Relaxed crystal structures

NbNiB3 (Cmcm), relaxed in r2SCAN:
{"group": "Cmcm", "cell": {"a": 3.225, "b": 17.903, "c": 3.054}, "sites": [["Nb", "4c", 0, 0.0756, 0.25], ["Ni", "4c", 0, 0.7934, 0.25], ["B", "4c", 0, 0.3717, 0.25], ["B", "4c", 0, 0.4749, 0.25], ["B", "4c", 0, 0.6788, 0.25]]}

Nb3Be2B2 (Immm), relaxed in r2SCAN:
{"group": "Immm", "cell": {"a": 3.292, "b": 3.325, "c": 14.536}, "sites": [["Nb", "2a", 0, 0, 0], ["Nb", "4j", 0.5, 0, 0.185], ["Be", "4j", 0.5, 0, 0.3681], ["B", "4i", 0, 0, 0.4392]]}

Nb3Be2B2 (Immm), relaxed in r2SCAN:
{"group": "Immm", "cell": {"a": 3.248, "b": 3.319, "c": 14.686}, "sites": [["Nb", "2a", 0, 0, 0], ["Nb", "4j", 0.5, 0, 0.1881], ["B", "4j", 0.5, 0, 0.3618], ["Be", "4i", 0, 0, 0.4322]]}

Mo3Be2B2 (Immm), relaxed in r2SCAN:
{"group": "Immm", "cell": {"a": 3.224, "b": 3.14, "c": 14.061}, "sites": [["Mo", "2a", 0, 0, 0], ["Mo", "4j", 0.5, 0, 0.1881], ["Be", "4j", 0.5, 0, 0.3645], ["B", "4i", 0, 0, 0.4376]]}

Nb3Be2B2 (Immm), relaxed in PBEsol:
{"group": "Immm", "cell": {"a": 3.272, "b": 3.299, "c": 14.462}, "sites": [["Nb", "2a", 0, 0, 0], ["Nb", "4j", 0.5, 0, 0.1852], ["Be", "4j", 0.5, 0, 0.3679], ["B", "4i", 0, 0, 0.4389]]}

Nb3Be2B2 (Immm), relaxed in PBEsol:
{"group": "Immm", "cell": {"a": 3.233, "b": 3.295, "c": 14.6}, "sites": [["Nb", "2a", 0, 0, 0], ["Nb", "4j", 0.5, 0, 0.1882], ["B", "4j", 0.5, 0, 0.3618], ["Be", "4i", 0, 0, 0.4323]]}

Ti4NbN4 (I4/m), relaxed in r2SCAN:
{"group": "I4/m", "cell": {"a": 6.708, "c": 4.262}, "sites": [["Ti", "8h", 0.1921, 0.3968, 0], ["Nb", "2a", 0, 0, 0], ["N", "8h", 0.1022, 0.6947, 0]]}

ZrNb2B4 (Immm), relaxed in r2SCAN:
{"group": "Immm", "cell": {"a": 3.174, "b": 3.385, "c": 14.23}, "sites": [["Zr", "2a", 0, 0, 0], ["Nb", "4j", 0.5, 0, 0.1862], ["B", "4i", 0, 0, 0.4343], ["B", "4j", 0.5, 0, 0.366]]}
